Relaxed crystal structures

CsBa2SnS4Cl (I4/mcm), relaxed in r2SCAN+rVV10:
{"group": "I4/mcm", "cell": {"a": 8.719, "c": 14.186}, "sites": [["Cs", "4a", 0, 0, 0.25], ["Ba", "8h", 0.1606, 0.6606, 0], ["Sn", "4b", 0, 0.5, 0.25], ["S", "16l", 0.1448, 0.6448, 0.3616], ["Cl", "4c", 0, 0, 0]]}

CsSr2BrCl4 (I4/mcm), relaxed in r2SCAN+rVV10:
{"group": "I4/mcm", "cell": {"a": 8.28, "c": 14.418}, "sites": [["Cs", "4a", 0, 0, 0.25], ["Sr", "8h", 0.1575, 0.6575, 0], ["Cl", "16l", 0.1449, 0.6449, 0.3771], ["Br", "4c", 0, 0, 0]]}

CsSrBr3 (I4/mcm), relaxed in r2SCAN+rVV10:
{"group": "I4/mcm", "cell": {"a": 8.135, "c": 12.062}, "sites": [["Cs", "4b", 0, 0.5, 0.25], ["Sr", "4c", 0, 0, 0], ["Br", "4a", 0, 0, 0.25], ["Br", "8h", 0.1804, 0.6804, 0]]}

CsSr2Br4Cl (I4/mcm), relaxed in r2SCAN+rVV10:
{"group": "I4/mcm", "cell": {"a": 8.416, "c": 14.77}, "sites": [["Cs", "4a", 0, 0, 0.25], ["Sr", "8h", 0.1603, 0.6603, 0], ["Br", "16l", 0.1466, 0.6466, 0.3697], ["Cl", "4c", 0, 0, 0]]}

CsK2BeCl5 (I4/mcm), relaxed in r2SCAN+rVV10:
{"group": "I4/mcm", "cell": {"a": 8.53, "c": 13.376}, "sites": [["Cs", "4a", 0, 0, 0.25], ["K", "8h", 0.1676, 0.6676, 0], ["Be", "4b", 0, 0.5, 0.25], ["Cl", "16l", 0.133, 0.633, 0.3437], ["Cl", "4c", 0, 0, 0]]}

CsCa2Br5 (I4/mcm), relaxed in r2SCAN+rVV10:
{"group": "I4/mcm", "cell": {"a": 8.216, "c": 14.93}, "sites": [["Cs", "4a", 0, 0, 0.25], ["Ca", "8h", 0.1598, 0.6598, 0], ["Br", "16l", 0.1475, 0.6475, 0.3765], ["Br", "4c", 0, 0, 0]]}

CsAlCl4 (I4/mcm), relaxed in r2SCAN+rVV10:
{"group": "I4/mcm", "cell": {"a": 7.924, "c": 12.819}, "sites": [["Cs", "4c", 0, 0, 0], ["Al", "4b", 0, 0.5, 0.25], ["Cl", "16l", 0.1516, 0.6516, 0.3528]]}

CsNa2BeCl5 (I4/mcm), relaxed in r2SCAN+rVV10:
{"group": "I4/mcm", "cell": {"a": 8.139, "c": 13.092}, "sites": [["Cs", "4a", 0, 0, 0.25], ["Na", "8h", 0.1722, 0.6722, 0], ["Be", "4b", 0, 0.5, 0.25], ["Cl", "16l", 0.1354, 0.6354, 0.3506], ["Cl", "4c", 0, 0, 0]]}

CsCa2Br5 (I4/mcm), relaxed in r2SCAN:
{"group": "I4/mcm", "cell": {"a": 8.269, "c": 15.394}, "sites": [["Cs", "4a", 0, 0, 0.25], ["Ca", "8h", 0.1605, 0.6605, 0], ["Br", "16l", 0.1477, 0.6477, 0.3799], ["Br", "4c", 0, 0, 0]]}
